Relaxed structures: Fm-3m Ar(111) on C2/c LuNbO4(110)

5 cells of Ar(111) on 2 of LuNbO4(110), with [1-21] along [1-10]; the film is strained by +4.2% and −1.3% in the plane and −1.0% along its normal. The learned potential PET-MAD placed the film on the substrate, for up to three pairs of terminations. DFT then relaxed up to 6 Å on each side of the interface, with the rest of the substrate held and the rest of the film rigid, and the same atoms of each slab alone.

The interface (Ar35Lu16Nb16O64), relaxed in r2SCAN+rVV10:
131
Lattice="-2.3364 5.9421 0 -7.7014 -5.9421 0 0 0 53.76" pbc="T T F"
O -6.179 -0.088 7.39
O -1.161 -0.088 7.39
Lu -7.576 -1.725 7.923
Lu -2.557 -1.725 7.923
O -6.718 -3.754 8.008
O -4.036 2.189 8.008
O -6.474 2.716 8.325
O -1.455 2.716 8.325
Nb -7.928 -5.079 8.655
Nb -5.246 0.863 8.655
O -8.918 -0.456 9.009
O -3.899 -0.456 9.009
O -6.52 -1.672 9.681
O -3.837 4.271 9.681
Nb -5.32 -3.134 9.812
Nb -2.637 2.808 9.812
O -6.373 0.99 10.251
O -1.354 0.99 10.251
O -6.509 -4.338 10.701
O -3.826 1.604 10.701
O -4.173 -2.398 11.079
Lu -7.922 -0.463 11.095
Lu -2.903 -0.463 11.095
O -1.491 3.544 11.079
Lu -8.068 -3.948 12.274
O -6.819 -2.035 12.29
Lu -5.386 1.994 12.274
O -4.136 3.907 12.29
O -9.453 -0.109 12.708
O -4.435 -0.109 12.708
O -6.944 0.505 13.003
O -1.925 0.505 13.003
Nb -5.581 -1.422 13.509
Nb -2.899 4.52 13.509
O -4.37 -2.797 13.811
O -1.688 3.146 13.811
O -6.966 -3.868 14.227
O -4.283 2.074 14.227
Nb -8.091 0.7 14.529
Nb -3.072 0.7 14.529
O -6.728 -1.228 15.035
O -1.71 -1.228 15.035
O -9.238 -0.614 15.33
O -4.219 -0.614 15.33
Lu -8.264 -2.716 15.744
Lu -5.581 3.226 15.744
O -6.88 1.321 15.792
O -1.861 1.321 15.792
O -7.139 -4.277 16.889
Lu -5.755 -0.239 16.936
Lu -0.736 -0.239 16.936
O -4.456 1.666 16.889
O -4.781 -2.341 17.35
O -2.098 3.601 17.35
O -7.29 -1.727 17.645
O -2.271 -1.727 17.645
Nb -5.928 -3.655 18.151
Nb -3.245 2.288 18.151
O -7.053 0.913 18.453
O -2.034 0.913 18.453
O -9.648 -0.159 18.869
O -4.629 -0.159 18.869
Nb -8.437 -1.533 19.171
Nb -3.418 -1.533 19.171
O -7.074 -3.46 19.677
O -4.392 2.482 19.677
O -4.558 -2.85 19.978
O -1.877 3.093 19.978
O -7.195 -0.912 20.387
O -2.178 -0.911 20.388
Lu -5.942 0.991 20.387
Lu -0.924 0.992 20.386
Lu -6.095 -2.483 21.559
O -4.828 -0.566 21.569
Lu -3.414 3.461 21.563
O -2.146 5.375 21.565
O -7.479 1.396 21.971
O -2.461 1.402 21.968
O -7.626 -3.949 22.365
O -4.944 1.995 22.373
Nb -8.689 0.174 22.822
Nb -3.666 0.178 22.823
O -7.489 -1.295 22.962
O -2.464 -1.289 22.966
O -5.109 -2.488 23.634
O -2.428 3.46 23.642
Nb -6.096 2.125 23.946
Nb -1.074 2.129 23.938
O -7.544 -5.675 24.302
O -4.858 0.266 24.306
O -7.293 0.788 24.625
O -2.274 0.795 24.614
Lu -6.431 -1.22 24.708
Lu -3.754 4.727 24.722
O -7.819 -2.887 25.202
O -5.152 3.067 25.208
Ar -2.532 3.616 27.333
Ar -6.204 -1.317 27.686
Ar -2.865 -0.031 27.731
Ar -6.967 -4.849 27.777
Ar -5.831 2.168 28.187
Ar -8.319 -1.234 30.694
Ar -4.765 -0.067 30.933
Ar -1.239 1.165 30.924
Ar -4.106 3.557 30.974
Ar -5.45 -3.609 31.055
Ar -7.296 -2.959 33.963
Ar -3.748 -1.771 33.963
Ar -6.69 0.606 33.963
Ar -3.142 1.794 33.963
Ar -2.536 5.359 33.963
Ar -6.517 -4.94 36.923
Ar -5.911 -1.375 36.923
Ar -2.363 -0.187 36.923
Ar -5.305 2.19 36.923
Ar -1.758 3.379 36.923
Ar -5.132 -3.356 39.882
Ar -8.075 -0.979 39.882
Ar -4.527 0.21 39.882
Ar -0.979 1.398 39.882
Ar -3.921 3.775 39.882
Ar -7.163 -2.929 43.01
Ar -3.615 -1.74 43.01
Ar -6.557 0.637 43.01
Ar -3.009 1.825 43.01
Ar -2.404 5.39 43.01
Ar -6.413 -4.909 46.073
Ar -5.807 -1.343 46.073
Ar -2.259 -0.155 46.073
Ar -5.201 2.222 46.073
Ar -1.653 3.41 46.073

The strained slab of Fm-3m Ar(111) alone (Ar35), relaxed in r2SCAN+rVV10:
35
Lattice="-2.3364 5.9421 0 -7.7014 -5.9421 0 0 0 32" pbc="T T F"
Ar -6.818 -4.895 6.806
Ar -6.223 -1.34 6.796
Ar -2.675 -0.16 6.803
Ar -5.605 2.216 6.798
Ar -2.064 3.414 6.799
Ar -5.489 -3.328 9.846
Ar -8.434 -0.947 9.843
Ar -4.868 0.236 9.844
Ar -1.329 1.427 9.858
Ar -4.274 3.801 9.856
Ar -6.992 -2.747 13.094
Ar -3.444 -1.558 13.094
Ar -6.386 0.819 13.094
Ar -2.838 2.007 13.094
Ar -2.232 5.572 13.094
Ar -6.213 -4.728 16.054
Ar -5.607 -1.162 16.054
Ar -2.059 0.026 16.054
Ar -5.002 2.403 16.054
Ar -1.454 3.592 16.054
Ar -4.828 -3.143 19.014
Ar -7.77 -0.766 19.014
Ar -4.223 0.422 19.014
Ar -0.675 1.611 19.014
Ar -3.617 3.988 19.014
Ar -6.859 -2.716 22.142
Ar -3.311 -1.527 22.142
Ar -9.801 -0.339 22.142
Ar -6.253 0.849 22.142
Ar -2.705 2.038 22.142
Ar -6.109 -4.696 25.204
Ar -9.051 -2.319 25.204
Ar -5.503 -1.13 25.204
Ar -1.955 0.058 25.204
Ar -4.897 2.435 25.204
